Relaxed structures: P42/mnm GeO2(110) on Fm-3m LaN(100)

4 cells of GeO2(110) on 5 of LaN(100), with [1-1-2] along [01-3]; the film is strained by +2.9% and −4.9% in the plane and −0.8% along its normal. The learned potential PET-MAD placed the film on the substrate, for up to three pairs of terminations. DFT then relaxed up to 6 Å on each side of the interface, with the rest of the substrate held and the rest of the film rigid, and the same atoms of each slab alone.

The interface (48 Ge, 45 La, 45 N and 96 O atoms), relaxed in r2SCAN+rVV10:
234
Lattice="3.7406 7.4812 0 -7.4812 3.7406 0 0 0 56" pbc="T T F"
La -7.479 3.743 7.465
La -3.738 3.743 7.465
La 0.002 3.743 7.465
La -3.738 7.483 7.465
La 0.002 7.484 7.465
N -1.877 1.858 7.559
N -5.617 5.598 7.559
N -1.877 5.598 7.559
N 1.864 5.598 7.559
N -1.877 9.339 7.559
N -0.004 0.003 9.911
N -3.744 3.743 9.911
N -0.004 3.743 9.911
N -3.744 7.484 9.911
N -0.004 7.484 9.911
La -1.868 1.871 9.992
La -5.608 5.611 9.992
La -1.868 5.611 9.992
La 1.873 5.611 9.992
La -1.868 9.352 9.992
La 0 0 12.586
N -1.87 1.87 12.586
La -3.741 3.741 12.586
La 0 3.741 12.586
N -5.611 5.611 12.586
N -1.87 5.611 12.586
N 1.87 5.611 12.586
La -3.741 7.481 12.586
La 0 7.481 12.586
N -1.87 9.351 12.586
N 0 0 15.231
La -1.87 1.87 15.231
N -3.741 3.741 15.231
N 0 3.741 15.231
La -5.611 5.611 15.231
La -1.87 5.611 15.231
La 1.87 5.611 15.231
N -3.741 7.481 15.231
N 0 7.481 15.231
La -1.87 9.351 15.231
La 0 0 17.876
N -1.87 1.87 17.876
La -3.741 3.741 17.876
La 0 3.741 17.876
N -5.611 5.611 17.876
N -1.87 5.611 17.876
N 1.87 5.611 17.876
La -3.741 7.481 17.876
La 0 7.481 17.876
N -1.87 9.351 17.876
N 0 0 20.521
La -1.87 1.87 20.521
N -3.741 3.741 20.521
N 0 3.741 20.521
La -5.611 5.611 20.521
La -1.87 5.611 20.521
La 1.87 5.611 20.521
N -3.741 7.481 20.521
N 0 7.481 20.521
La -1.87 9.351 20.521
La 0 0 23.166
N -1.87 1.87 23.166
La -3.741 3.741 23.166
La 0 3.741 23.166
N -5.611 5.611 23.166
N -1.87 5.611 23.166
N 1.87 5.611 23.166
La -3.741 7.481 23.166
La 0 7.481 23.166
N -1.87 9.351 23.166
La -1.92 1.886 25.804
N 0.002 3.73 25.845
La -5.63 5.553 25.834
La -1.844 5.649 25.833
La 1.923 5.577 25.804
N -0.084 7.551 25.829
La -1.869 9.344 25.8
N -3.672 11.138 25.841
N -3.8 3.691 25.927
N -3.678 7.507 25.94
N -1.72 1.834 28.109
N 1.674 5.63 28.099
N -5.71 5.544 28.212
N -1.821 5.635 28.225
La 0.019 3.731 28.363
La -0.138 0.105 28.503
La -3.669 3.835 28.531
La -3.788 7.34 28.533
La 0.123 7.362 28.509
N -1.918 9.302 29.129
O 1.821 7.422 30.53
O -2.873 2.791 30.634
O -3.796 5.537 30.639
O -4.738 8.286 30.621
Ge -1.914 9.296 30.916
O -0.376 8.19 31.515
O -3.474 10.379 31.513
O 0.524 5.428 31.644
O -2.517 7.526 31.629
Ge -2.395 1.338 31.701
O -0.637 1.921 31.661
O -5.078 3.563 31.657
Ge 2.286 6.008 31.685
Ge -3.343 4.144 31.825
O -1.59 4.724 31.802
O -6.001 6.356 31.8
Ge -4.251 6.939 31.813
Ge -6.574 4.57 32.017
Ge -1.027 6.515 32.005
Ge -0.054 3.673 32.068
O 1.814 7.411 33.002
O -4.745 8.359 33.046
O -2.85 2.72 33.055
O -3.795 5.543 33.084
O -0.055 3.672 33.82
O -6.613 4.582 33.779
O -0.984 6.499 33.771
O -1.928 9.28 33.761
O -1.288 1.696 34.939
Ge -2.869 2.726 34.933
Ge -6.111 3.127 34.93
O -2.225 4.505 34.946
O 1.177 5.644 34.94
O -5.368 6.576 34.946
Ge 1.815 7.41 34.928
Ge -1.483 7.952 34.928
Ge -4.723 8.353 34.928
O -4.419 3.783 34.967
Ge -3.796 5.541 34.971
O -3.174 7.298 34.966
O 0.266 8.438 34.967
O -4.118 10.122 34.963
Ge 0.419 2.247 35.06
Ge -0.531 5.094 35.059
O -0.058 3.669 36.184
O -6.604 4.604 36.184
O -0.993 6.474 36.184
O -1.928 9.28 36.184
O -2.86 2.735 36.848
O -3.795 5.54 36.848
O 1.815 7.411 36.848
O -4.731 8.346 36.848
Ge -2.394 1.332 38.059
O -0.68 1.899 38.061
O -5.043 3.57 38.056
Ge -0.056 3.669 38.059
Ge -3.329 4.137 38.059
Ge -6.602 4.604 38.059
O -1.616 4.705 38.061
O 0.568 5.441 38.056
Ge 2.282 6.007 38.059
O -5.978 6.376 38.056
Ge -0.991 6.474 38.059
Ge -4.264 6.942 38.059
O -2.551 7.51 38.061
O -0.367 8.246 38.056
Ge -1.926 9.28 38.059
O -3.486 10.316 38.061
O -2.863 2.734 39.27
O -3.798 5.539 39.27
O 1.813 7.41 39.27
O -4.733 8.345 39.27
O -0.055 3.67 39.934
O -6.601 4.605 39.934
O -0.99 6.476 39.934
O -1.925 9.281 39.934
O -1.302 1.7 41.142
Ge 0.412 2.267 41.145
Ge -2.861 2.734 41.145
Ge -6.134 3.202 41.145
O -4.421 3.77 41.146
O -2.237 4.505 41.142
Ge -0.523 5.072 41.145
Ge -3.796 5.539 41.145
O 1.19 5.64 41.146
O -5.356 6.575 41.146
O -3.172 7.311 41.142
Ge 1.814 7.409 41.145
Ge -1.459 7.878 41.145
Ge -4.732 8.345 41.145
O 0.255 8.446 41.146
O -4.108 10.116 41.142
O -0.058 3.669 42.355
O -6.604 4.604 42.355
O -0.993 6.474 42.355
O -1.928 9.28 42.355
O -2.86 2.735 43.019
O -3.795 5.54 43.019
O 1.815 7.411 43.019
O -4.731 8.346 43.019
Ge -2.394 1.331 44.162
O -0.693 1.9 44.231
O -5.031 3.57 44.227
Ge -3.329 4.136 44.162
O -1.628 4.705 44.231
O 0.58 5.441 44.227
Ge 2.281 6.007 44.162
O -5.966 6.376 44.227
Ge -4.265 6.942 44.162
O -2.564 7.511 44.231
O -0.355 8.246 44.227
O -3.499 10.316 44.231
Ge -0.056 3.669 44.294
Ge -6.602 4.605 44.294
Ge -0.991 6.475 44.294
Ge -1.926 9.28 44.294
O -2.863 2.734 45.405
O -3.799 5.539 45.405
O 1.812 7.41 45.405
O -4.734 8.345 45.405
O -0.056 3.67 46.145
O -6.602 4.606 46.145
O -0.991 6.476 46.145
O -1.926 9.281 46.145
Ge -2.86 2.734 47.174
Ge -3.795 5.539 47.174
Ge 1.816 7.409 47.174
Ge -4.73 8.344 47.174
O -1.345 1.681 47.488
Ge 0.412 2.27 47.549
Ge -6.134 3.205 47.549
O -4.376 3.789 47.487
O -2.28 4.487 47.488
Ge -0.523 5.076 47.549
O 1.235 5.659 47.487
O -5.311 6.594 47.487
O -3.215 7.292 47.488
Ge -1.458 7.881 47.549
O 0.3 8.464 47.487
O -4.15 10.098 47.488
O -0.057 3.673 48.595
O -6.603 4.609 48.595
O -0.992 6.479 48.595
O -1.927 9.284 48.595

The strained slab of P42/mnm GeO2(110) alone (48 Ge and 96 O atoms), relaxed in r2SCAN+rVV10:
144
Lattice="3.7406 7.4812 0 -7.4812 3.7406 0 0 0 32" pbc="T T F"
O -2.864 2.702 7.006
O -3.8 5.506 7.002
O 1.813 7.376 7.005
O -4.734 8.31 7.003
Ge -2.398 1.297 8.04
Ge -3.333 4.105 8.04
Ge 2.277 5.972 8.039
Ge -4.267 6.908 8.04
O -0.644 1.883 8.134
O -5.086 3.52 8.129
O -1.578 4.688 8.13
O 0.523 5.389 8.126
O -6.022 6.325 8.129
O -2.514 7.495 8.131
O -0.413 8.195 8.127
O -3.45 10.3 8.134
Ge -0.06 3.636 8.429
Ge -6.605 4.572 8.43
Ge -0.995 6.441 8.428
Ge -1.93 9.248 8.429
O -2.867 2.701 9.457
O -3.801 5.506 9.457
O 1.807 7.373 9.456
O -4.74 8.31 9.457
O -0.058 3.634 10.197
O -6.604 4.568 10.197
O -0.994 6.439 10.197
O -1.929 9.243 10.196
Ge -2.87 2.701 11.302
Ge -3.805 5.505 11.302
Ge 1.807 7.372 11.302
Ge -4.739 8.305 11.302
O -1.302 1.662 11.373
Ge 0.402 2.229 11.436
Ge -6.142 3.163 11.435
O -4.441 3.735 11.369
O -2.232 4.471 11.375
Ge -0.529 5.036 11.437
O 1.174 5.602 11.376
O -5.379 6.537 11.376
O -3.164 7.275 11.372
Ge -1.462 7.841 11.437
O 0.24 8.412 11.375
O -4.104 10.075 11.372
O -0.067 3.631 12.583
O -6.614 4.566 12.583
O -1.003 6.436 12.583
O -1.938 9.242 12.583
O -2.87 2.697 13.247
O -3.805 5.502 13.247
O 1.806 7.373 13.247
O -4.74 8.308 13.247
Ge -2.404 1.294 14.458
O -0.69 1.861 14.46
O -5.053 3.532 14.456
Ge -0.066 3.631 14.458
Ge -3.339 4.099 14.458
Ge -6.612 4.566 14.458
O -1.625 4.667 14.46
O 0.558 5.403 14.456
Ge 2.272 5.969 14.458
O -5.988 6.338 14.456
Ge -1.001 6.436 14.458
Ge -4.274 6.904 14.458
O -2.561 7.472 14.46
O -0.377 8.208 14.456
Ge -1.936 9.242 14.458
O -3.496 10.278 14.46
O -2.873 2.696 15.669
O -3.808 5.501 15.669
O 1.803 7.371 15.669
O -4.743 8.307 15.669
O -0.065 3.632 16.333
O -6.611 4.567 16.333
O -1 6.438 16.333
O -1.935 9.243 16.333
O -1.312 1.662 17.541
Ge 0.402 2.229 17.544
Ge -2.871 2.695 17.544
Ge -6.144 3.164 17.544
O -4.431 3.732 17.546
O -2.247 4.467 17.541
Ge -0.533 5.034 17.544
Ge -3.806 5.501 17.544
O 1.18 5.602 17.546
O -5.366 6.537 17.546
O -3.182 7.273 17.541
Ge 1.805 7.371 17.544
Ge -1.468 7.84 17.544
Ge -4.741 8.306 17.544
O 0.245 8.408 17.546
O -4.117 10.078 17.541
O -0.067 3.631 18.755
O -6.614 4.566 18.755
O -1.003 6.436 18.755
O -1.938 9.242 18.755
O -2.87 2.697 19.419
O -3.805 5.502 19.419
O 1.806 7.373 19.419
O -4.74 8.308 19.419
Ge -2.404 1.293 20.561
O -0.703 1.862 20.631
O -5.041 3.532 20.627
Ge -3.339 4.098 20.561
O -1.638 4.667 20.631
O 0.57 5.403 20.627
Ge 2.272 5.969 20.561
O -5.976 6.338 20.627
Ge -4.275 6.904 20.561
O -2.574 7.473 20.631
O -0.365 8.208 20.627
O -3.509 10.278 20.631
Ge -0.066 3.631 20.693
Ge -6.612 4.566 20.693
Ge -1.001 6.437 20.693
Ge -1.936 9.242 20.693
O -2.873 2.696 21.804
O -3.809 5.501 21.804
O 1.802 7.372 21.804
O -4.744 8.307 21.804
O -0.065 3.632 22.544
O -6.612 4.567 22.544
O -1.001 6.438 22.544
O -1.936 9.243 22.544
Ge -2.87 2.696 23.574
Ge -3.805 5.501 23.574
Ge 1.806 7.371 23.574
Ge -4.74 8.306 23.574
O -1.355 1.643 23.887
Ge 0.402 2.232 23.948
Ge -6.144 3.167 23.948
O -4.386 3.751 23.886
O -2.29 4.449 23.887
Ge -0.533 5.038 23.948
O 1.225 5.621 23.886
O -5.321 6.556 23.886
O -3.225 7.254 23.887
Ge -1.468 7.843 23.948
O 0.29 8.426 23.886
O -4.16 10.059 23.887
O -0.067 3.635 24.994
O -6.613 4.57 24.994
O -1.002 6.441 24.994
O -1.937 9.246 24.994
